Relaxed crystal structures

GaGe8As (Imm2), relaxed in HSE06:
{"group": "Imm2", "cell": {"a": 4.025, "b": 20.142, "c": 5.683}, "sites": [["Ga", "2a", 0, 0, 0], ["As", "2b", 0, 0.5, 0.7556], ["Ge", "4d", 0, 0.2013, -0.0108], ["Ge", "4d", 0, 0.3987, 0.0011], ["Ge", "4d", 0, 0.3011, 0.7386], ["Ge", "4d", 0, 0.0996, 0.7505]]}

GeSiB31As31 (R3m), relaxed in HSE06:
{"group": "R3m", "cell": {"a": 13.567, "c": 16.623}, "sites": [["Si", "3a", 0, 0, 0.0032], ["B", "3a", 0, 0, 0.5], ["B", "9b", -0.1665, 0.1665, 0.1667], ["B", "9b", 0.1667, -0.1667, 0.334], ["B", "9b", 0.085, -0.085, 0.1691], ["B", "9b", -0.0832, 0.0832, 0.3335], ["B", "9b", 0.2489, -0.2489, 0.4976], ["B", "9b", 0.0833, -0.0833, 0.6667], ["B", "18c", 0.253, -0.0003, 0.0005], ["B", "18c", 0.7499, -0.0002, 0.4999], ["Ge", "3a", 0, 0, 0.14], ["As", "3a", 0, 0, 0.6251], ["As", "9b", -0.1664, 0.1664, 0.2916], ["As", "9b", 0.1661, -0.1661, 0.4575], ["As", "9b", 0.0842, -0.0842, 0.2926], ["As", "9b", -0.0834, 0.0834, 0.4583], ["As", "9b", 0.2427, -0.2427, 0.6209], ["As", "9b", 0.0836, -0.0836, 0.7916], ["As", "18c", 0.2498, -0.0005, 0.1257], ["As", "18c", 0.7515, 0.0016, 0.6251]]}

GeSiB38As38 (P3), relaxed in HSE06:
{"group": "P3", "cell": {"a": 12.216, "c": 8.305}, "sites": [["Si", "1a", 0, 0, 0.006], ["Ge", "1a", 0, 0, 0.2805], ["B", "3d", 0.2345, 0.923, 0.001], ["B", "3d", 0.766, 0.0778, 0.0012], ["B", "3d", 0.5379, 0.1545, 0.0017], ["B", "3d", 0.4621, 0.8457, -0.0003], ["As", "3d", 0.2315, 0.9236, 0.2513], ["As", "3d", 0.7688, 0.0771, 0.2515], ["As", "3d", 0.5382, 0.1542, 0.2512], ["As", "3d", 0.4615, 0.846, 0.2492], ["B", "1b", "1/3", "2/3", 0.3324], ["B", "3d", 0.5635, 0.5894, 0.333], ["B", "3d", 0.1032, 0.7433, 0.3314], ["B", "3d", 0.869, 0.8162, 0.3382], ["B", "3d", 0.7953, 0.5124, 0.3339], ["As", "1b", "1/3", "2/3", 0.5824], ["As", "3d", 0.5642, 0.5896, 0.5832], ["As", "3d", 0.1032, 0.7423, 0.58], ["As", "3d", 0.8697, 0.8174, 0.5855], ["As", "3d", 0.7949, 0.5125, 0.584], ["B", "1c", "2/3", "1/3", 0.6675], ["B", "3d", 0.4362, 0.4106, 0.6666], ["B", "3d", 0.8968, 0.2573, 0.6695], ["B", "3d", 0.13, 0.1822, 0.6613], ["B", "3d", 0.205, 0.4875, 0.666], ["As", "1c", "2/3", "1/3", 0.9175], ["As", "3d", 0.4385, 0.4123, 0.9169], ["As", "3d", 0.8965, 0.2563, 0.9179], ["As", "3d", 0.1397, 0.1959, 0.9081], ["As", "3d", 0.2051, 0.4891, 0.9162]]}

GeSiB7As7 (Pmm2), relaxed in HSE06:
{"group": "Pmm2", "cell": {"a": 3.436, "b": 3.434, "c": 19.591}, "sites": [["Si", "1a", 0, 0, 0], ["Ge", "1c", 0.5, 0, 0.0785], ["B", "1d", 0.5, 0.5, 0.136], ["As", "1b", 0, 0.5, 0.1962], ["B", "1a", 0, 0, 0.2568], ["As", "1c", 0.5, 0, 0.317], ["B", "1d", 0.5, 0.5, 0.3775], ["As", "1b", 0, 0.5, 0.4377], ["B", "1a", 0, 0, 0.4982], ["As", "1c", 0.5, 0, 0.5585], ["B", "1d", 0.5, 0.5, 0.6189], ["As", "1b", 0, 0.5, 0.6792], ["B", "1a", 0, 0, 0.7397], ["As", "1c", 0.5, 0, 0.8], ["B", "1d", 0.5, 0.5, 0.8605], ["As", "1b", 0, 0.5, 0.9206]]}

BeB7As7Te (Pmm2), relaxed in HSE06:
{"group": "Pmm2", "cell": {"a": 3.428, "b": 3.446, "c": 19.625}, "sites": [["Be", "1a", 0, 0, 0], ["Te", "1c", 0.5, 0, 0.0823], ["B", "1d", 0.5, 0.5, 0.1543], ["As", "1b", 0, 0.5, 0.2139], ["B", "1a", 0, 0, 0.274], ["As", "1c", 0.5, 0, 0.3345], ["B", "1d", 0.5, 0.5, 0.3945], ["As", "1b", 0, 0.5, 0.4549], ["B", "1a", 0, 0, 0.515], ["As", "1c", 0.5, 0, 0.5754], ["B", "1d", 0.5, 0.5, 0.6354], ["As", "1b", 0, 0.5, 0.6959], ["B", "1a", 0, 0, 0.7559], ["As", "1c", 0.5, 0, 0.8164], ["B", "1d", 0.5, 0.5, 0.8764], ["As", "1b", 0, 0.5, 0.9368]]}

GeSiB39As39 (Pmm2), relaxed in HSE06:
{"group": "Pmm2", "cell": {"a": 3.388, "b": 16.94, "c": 19.169}, "sites": [["Si", "1a", 0, 0, 0.0001], ["B", "2g", 0, 0.2031, 0.0001], ["B", "2g", 0, 0.401, -0.0001], ["Ge", "1c", 0.5, 0, 0.0775], ["As", "2h", 0.5, 0.2007, 0.0631], ["As", "2h", 0.5, 0.4005, 0.0625], ["B", "1d", 0.5, 0.5, 0.1251], ["B", "2h", 0.5, 0.1048, 0.1302], ["B", "2h", 0.5, 0.3008, 0.1251], ["As", "1b", 0, 0.5, 0.1876], ["As", "2g", 0, 0.1033, 0.1913], ["As", "2g", 0, 0.3004, 0.1879], ["B", "1a", 0, 0, 0.251], ["B", "2g", 0, 0.2021, 0.2529], ["B", "2g", 0, 0.4002, 0.2501], ["As", "1c", 0.5, 0, 0.3133], ["As", "2h", 0.5, 0.2016, 0.3145], ["As", "2h", 0.5, 0.4001, 0.3125], ["B", "1d", 0.5, 0.5, 0.3747], ["B", "2h", 0.5, 0.1003, 0.3755], ["B", "2h", 0.5, 0.3011, 0.3761], ["As", "1b", 0, 0.5, 0.4369], ["As", "2g", 0, 0.1002, 0.4376], ["As", "2g", 0, 0.3009, 0.438], ["B", "1a", 0, 0, 0.4998], ["B", "2g", 0, 0.2004, 0.4998], ["B", "2g", 0, 0.4008, 0.4998], ["As", "1c", 0.5, 0, 0.5619], ["As", "2h", 0.5, 0.2004, 0.5619], ["As", "2h", 0.5, 0.4008, 0.5617], ["B", "1d", 0.5, 0.5, 0.6247], ["B", "2h", 0.5, 0.1002, 0.624], ["B", "2h", 0.5, 0.301, 0.6235], ["As", "1b", 0, 0.5, 0.6869], ["As", "2g", 0, 0.1004, 0.6862], ["As", "2g", 0, 0.3014, 0.6854], ["B", "1a", 0, 0, 0.7484], ["B", "2g", 0, 0.2019, 0.7469], ["B", "2g", 0, 0.4003, 0.7492], ["As", "1c", 0.5, 0, 0.8107], ["As", "2h", 0.5, 0.203, 0.8085], ["As", "2h", 0.5, 0.4005, 0.8117], ["B", "1d", 0.5, 0.5, 0.8745], ["B", "2h", 0.5, 0.1037, 0.8696], ["B", "2h", 0.5, 0.301, 0.8742], ["As", "1b", 0, 0.5, 0.9371], ["As", "2g", 0, 0.1097, 0.9306], ["As", "2g", 0, 0.302, 0.9371]]}

GeB39As37Te (P3), relaxed in HSE06:
{"group": "P3", "cell": {"a": 12.199, "c": 8.292}, "sites": [["B", "1a", 0, 0, 0.001], ["Ge", "1a", 0, 0, 0.2515], ["B", "3d", 0.2299, 0.9243, 0.003], ["B", "3d", 0.7693, 0.0764, 0.0018], ["B", "3d", 0.5384, 0.154, 0.0015], ["B", "3d", 0.4624, 0.8474, -0.0013], ["As", "3d", 0.2309, 0.9249, 0.2525], ["As", "3d", 0.7701, 0.0776, 0.2519], ["As", "3d", 0.5384, 0.1544, 0.2513], ["As", "3d", 0.4639, 0.8487, 0.2479], ["B", "1b", "1/3", "2/3", 0.3163], ["B", "3d", 0.5644, 0.5901, 0.3335], ["B", "3d", 0.1028, 0.7448, 0.3334], ["B", "3d", 0.872, 0.82, 0.3355], ["B", "3d", 0.7956, 0.5127, 0.3341], ["Te", "1b", "1/3", "2/3", 0.5842], ["As", "3d", 0.5669, 0.5887, 0.584], ["As", "3d", 0.0996, 0.7441, 0.5834], ["As", "3d", 0.8715, 0.8203, 0.5837], ["As", "3d", 0.7952, 0.5125, 0.5842], ["B", "1c", "2/3", "1/3", 0.6682], ["B", "3d", 0.4362, 0.4105, 0.668], ["B", "3d", 0.8957, 0.2544, 0.6694], ["B", "3d", 0.1277, 0.1782, 0.6681], ["B", "3d", 0.1961, 0.4743, 0.673], ["As", "1c", "2/3", "1/3", 0.9181], ["As", "3d", 0.4361, 0.4094, 0.9174], ["As", "3d", 0.8969, 0.256, 0.9188], ["As", "3d", 0.1273, 0.178, 0.9175], ["As", "3d", 0.2034, 0.4847, 0.9211]]}

BeB38As38Te (P3), relaxed in HSE06:
{"group": "P3", "cell": {"a": 12.221, "c": 8.299}, "sites": [["Be", "1a", 0, 0, -0.0199], ["Te", "1a", 0, 0, 0.2554], ["B", "3d", 0.2327, 0.9223, -0.0009], ["B", "3d", 0.7662, 0.0763, -0.0007], ["B", "3d", 0.5377, 0.1542, 0.0012], ["B", "3d", 0.4619, 0.8456, -0.0006], ["As", "3d", 0.2331, 0.9223, 0.2498], ["As", "3d", 0.7664, 0.077, 0.25], ["As", "3d", 0.5382, 0.1542, 0.251], ["As", "3d", 0.4615, 0.8457, 0.2491], ["B", "1b", "1/3", "2/3", 0.3332], ["B", "3d", 0.5627, 0.5884, 0.3341], ["B", "3d", 0.1033, 0.7432, 0.3329], ["B", "3d", 0.8631, 0.808, 0.3421], ["B", "3d", 0.7947, 0.5115, 0.3349], ["As", "1b", "1/3", "2/3", 0.5831], ["As", "3d", 0.564, 0.5895, 0.5842], ["As", "3d", 0.1032, 0.7425, 0.5815], ["As", "3d", 0.8701, 0.8179, 0.5892], ["As", "3d", 0.7949, 0.5124, 0.5849], ["B", "1c", "2/3", "1/3", 0.6682], ["B", "3d", 0.4361, 0.4106, 0.6673], ["B", "3d", 0.8967, 0.2575, 0.6699], ["B", "3d", 0.1307, 0.1832, 0.6649], ["B", "3d", 0.2051, 0.4876, 0.6666], ["As", "1c", "2/3", "1/3", 0.9181], ["As", "3d", 0.4379, 0.4118, 0.9174], ["As", "3d", 0.8967, 0.2559, 0.9187], ["As", "3d", 0.1339, 0.1879, 0.9132], ["As", "3d", 0.2049, 0.4886, 0.9166]]}

GeSiB38As38 (P1), relaxed in HSE06:
{"group": "P1", "cell": {"a": 12.216, "b": 12.217, "c": 8.3, "alpha": 90.01, "beta": 90, "gamma": 120}, "sites": [["As", "1a", 0, 0, 0.012], ["Si", "1a", -0.0033, -0.0046, 0.2894], ["Ge", "1a", 0.1438, 0.2016, 0.9084], ["As", "1a", 0.7978, 0.9384, 0.9121], ["As", "1a", 0.054, 0.8537, 0.9122], ["B", "1a", 0.2326, 0.9201, 0.0051], ["B", "1a", 0.0735, 0.3084, 0.0061], ["B", "1a", 0.6851, 0.761, 0.0055], ["B", "1a", 0.7636, 0.0747, 0.0052], ["B", "1a", 0.9191, 0.6838, 0.0059], ["B", "1a", 0.3105, 0.2304, 0.0063], ["B", "1a", 0.5354, 0.1505, 0.0052], ["B", "1a", 0.842, 0.3791, 0.0054], ["B", "1a", 0.6142, 0.4589, 0.0056], ["B", "1a", 0.4594, 0.8422, 0.004], ["B", "1a", 0.1518, 0.6131, 0.004], ["B", "1a", 0.3807, 0.5339, 0.0036], ["As", "1a", 0.2281, 0.9196, 0.255], ["As", "1a", 0.0738, 0.3041, 0.2547], ["As", "1a", 0.6897, 0.7653, 0.2557], ["As", "1a", 0.7664, 0.0731, 0.2551], ["As", "1a", 0.9204, 0.6885, 0.2561], ["As", "1a", 0.3056, 0.2274, 0.2549], ["As", "1a", 0.5355, 0.1504, 0.2549], ["As", "1a", 0.8432, 0.3804, 0.2551], ["As", "1a", 0.6129, 0.4578, 0.2552], ["As", "1a", 0.4584, 0.8422, 0.2534], ["As", "1a", 0.1511, 0.6112, 0.2536], ["As", "1a", 0.382, 0.535, 0.2528], ["B", "1a", 0.3306, 0.6629, 0.3365], ["B", "1a", 0.5611, 0.5859, 0.3372], ["B", "1a", 0.4076, 0.9706, 0.337], ["B", "1a", 0.0229, 0.432, 0.3381], ["B", "1a", 0.1004, 0.7394, 0.3358], ["B", "1a", 0.2544, 0.3565, 0.3348], ["B", "1a", 0.6374, 0.8933, 0.3356], ["B", "1a", 0.8685, 0.8157, 0.3414], ["B", "1a", 0.1777, 0.0477, 0.3396], ["B", "1a", 0.9453, 0.1247, 0.3396], ["B", "1a", 0.7923, 0.5087, 0.338], ["B", "1a", 0.4845, 0.2787, 0.3388], ["B", "1a", 0.7146, 0.201, 0.3378], ["As", "1a", 0.3303, 0.6626, 0.5864], ["As", "1a", 0.5612, 0.5856, 0.5873], ["As", "1a", 0.4075, 0.9709, 0.5871], ["As", "1a", 0.0227, 0.432, 0.5876], ["As", "1a", 0.1004, 0.7384, 0.5847], ["As", "1a", 0.2546, 0.3565, 0.583], ["As", "1a", 0.6363, 0.893, 0.5845], ["As", "1a", 0.8672, 0.8139, 0.5898], ["As", "1a", 0.1791, 0.049, 0.5882], ["As", "1a", 0.946, 0.1264, 0.5881], ["As", "1a", 0.792, 0.5086, 0.5881], ["As", "1a", 0.4849, 0.2787, 0.5882], ["As", "1a", 0.7151, 0.2014, 0.5879], ["B", "1a", 0.6639, 0.3294, 0.6717], ["B", "1a", 0.4332, 0.4066, 0.6709], ["B", "1a", 0.5866, 0.022, 0.6704], ["B", "1a", 0.9715, 0.5598, 0.6711], ["B", "1a", 0.8941, 0.2531, 0.6727], ["B", "1a", 0.7399, 0.6357, 0.6729], ["B", "1a", 0.3574, 0.0994, 0.6726], ["B", "1a", 0.1269, 0.1778, 0.6639], ["B", "1a", 0.8159, 0.9445, 0.6658], ["B", "1a", 0.0495, 0.867, 0.6658], ["B", "1a", 0.2023, 0.4835, 0.6704], ["B", "1a", 0.5096, 0.7137, 0.67], ["B", "1a", 0.2799, 0.7913, 0.67], ["As", "1a", 0.6637, 0.3297, 0.9215], ["As", "1a", 0.4362, 0.4083, 0.9214], ["As", "1a", 0.5851, 0.0224, 0.9206], ["As", "1a", 0.9709, 0.5572, 0.9211], ["As", "1a", 0.8945, 0.2531, 0.9217], ["As", "1a", 0.7411, 0.6366, 0.9216], ["As", "1a", 0.3575, 0.1006, 0.9216], ["As", "1a", 0.2018, 0.4853, 0.9209], ["As", "1a", 0.5074, 0.7119, 0.9201], ["As", "1a", 0.2811, 0.7912, 0.9201]]}
